Relaxed structures: In0.6875Ga0.3125As/In0.375Al0.625As0.8125Sb0.1875 on In0.5Al0.5As(001)

Each layer is strained to the substrate's lattice, and an alloy is one quasirandom cell.

Bulk In0.375Al0.625As0.8125Sb0.1875, strained in its (001) plane (10 Al, 13 As, 6 In and 3 Sb atoms), relaxed in r2SCAN+rVV10:
32
Lattice="8.3099 0 0 0 8.3099 0 0 0 11.8673" pbc="T T T"
In 8.308 0.046 0.667
Al 0.018 4.102 0.702
Al 4.156 0.143 0.781
Al 4.143 4.028 0.791
As 2.053 4.015 2.096
As 6.261 4.024 2.096
As 2.152 0.139 2.201
As 6.158 0.141 2.203
In 2.044 6.194 3.541
In 6.271 6.211 3.569
Al 2.089 2.127 3.664
Al 6.222 2.118 3.677
As 0.013 2.107 4.987
As 4.142 2.218 5.102
As 0.018 6.215 5.153
Sb 4.141 6.127 5.291
In 0.082 0.06 6.605
In 4.063 0.145 6.725
In 0.006 4.101 6.696
Al 4.146 4.019 6.809
As 6.16 4.09 8.241
Sb 6.271 0.019 8.347
As 2.147 4.103 8.253
As 2.029 0.033 8.361
Al 2.018 6.193 9.621
Al 2.082 2.102 9.71
Al 6.303 6.077 9.698
Al 6.219 2.191 9.791
As 0.016 2.206 11.047
As 4.135 2.097 11.142
As 0.024 6.101 11.101
Sb 4.141 6.227 11.208

A superlattice of the two layers (15 Al, 44 As, 6 Ga, 27 In and 4 Sb atoms), relaxed in r2SCAN:
96
Lattice="8.3099 0 0 0 8.3099 0 0 0 35.8957" pbc="T T T"
In 0.007 4.111 0.607
In 0.001 0.044 0.687
Ga 4.156 0.144 0.716
In 4.153 3.985 0.749
As 2.18 0.064 2.186
As 6.132 0.076 2.177
As 2.041 4.116 2.241
As 6.274 4.102 2.224
In 2.127 6.246 3.742
In 6.187 6.243 3.695
In 2.088 2.086 3.852
In 6.224 2.087 3.853
As 8.29 6.252 5.238
As 0.001 2.072 5.392
As 4.182 6.14 5.369
As 4.156 2.193 5.454
Ga 4.174 4.196 6.886
In 8.284 4.212 6.882
In 4.178 8.293 6.859
In 8.281 8.264 6.882
As 2.181 4.265 8.325
As 6.122 4.168 8.416
As 2.081 8.214 8.385
As 6.222 0.002 8.476
In 2.104 2.09 9.804
Ga 6.188 2.082 9.817
Ga 2.119 6.237 9.796
Ga 6.195 6.239 9.808
As 0.005 6.21 11.1
As 8.206 2.108 11.206
As 4.155 6.326 11.218
As 4.243 1.984 11.318
In 4.174 4.188 12.728
Ga 4.176 8.276 12.739
In 8.295 8.279 12.705
In 8.287 4.195 12.761
As 2.172 8.286 14.181
As 6.143 8.259 14.216
As 2.094 4.182 14.276
As 6.212 4.203 14.321
In 2.129 2.059 15.768
In 6.186 2.052 15.767
In 2.118 6.254 15.857
In 6.197 6.258 15.907
As 0.001 2.148 17.265
As 4.16 2.064 17.419
As 0.014 6.176 17.425
As 4.145 6.256 17.538
Al 8.306 4.094 18.739
In 0.008 0.077 18.845
Al 4.154 0.051 18.845
Al 4.164 4.117 18.792
As 2.066 4.02 20.101
As 6.249 4.037 20.14
As 2.188 0.127 20.301
As 6.13 0.13 20.295
In 2.044 6.166 21.6
In 6.277 6.2 21.644
Al 2.117 2.146 21.702
Al 6.198 2.129 21.723
As 0.016 2.116 23.004
As 4.142 2.231 23.166
As 0.026 6.214 23.214
Sb 4.14 6.124 23.352
In 0.079 0.075 24.641
In 0.008 4.092 24.735
In 4.061 0.15 24.776
Al 4.148 4.023 24.865
As 2.146 4.098 26.29
As 6.164 4.084 26.278
As 2.022 0.034 26.405
Sb 6.275 0.018 26.397
Al 2.082 2.105 27.746
Al 6.305 6.063 27.735
Al 2.016 6.183 27.653
Al 6.221 2.197 27.833
As 0.021 2.225 29.081
As 0.028 6.07 29.13
As 4.132 2.103 29.174
Sb 4.139 6.207 29.237
In 8.306 0.032 30.504
Al 0.029 4.094 30.638
Al 4.156 0.135 30.651
Al 4.133 4.019 30.708
As 2.134 0.128 32.033
As 6.174 0.126 32.035
As 6.251 4.01 32.012
As 2.063 4.012 32.059
In 6.263 6.225 33.437
Al 6.233 2.061 33.544
In 2.046 6.241 33.451
Al 2.079 2.05 33.557
As 0 2.05 34.886
As 4.157 1.987 34.953
As 8.306 6.253 35.034
Sb 4.158 6.296 35.183
